Relaxed crystal structures

Y2CuSe (Cmcm), relaxed in r2SCAN:
{"group": "Cmcm", "cell": {"a": 3.974, "b": 22.745, "c": 4.076}, "sites": [["Y", "4c", 0, 0.0657, 0.25], ["Y", "4c", 0, 0.3208, 0.25], ["Cu", "4c", 0, 0.4627, 0.25], ["Se", "4c", 0, 0.1932, 0.25]]}

In2GeSe (I-42d), relaxed in r2SCANh:
{"group": "I-42d", "cell": {"a": 6.134, "c": 12.483}, "sites": [["In", "8d", 0.2278, 0.25, 0.125], ["Ge", "4a", 0, 0, 0], ["Se", "4b", 0, 0, 0.5]]}
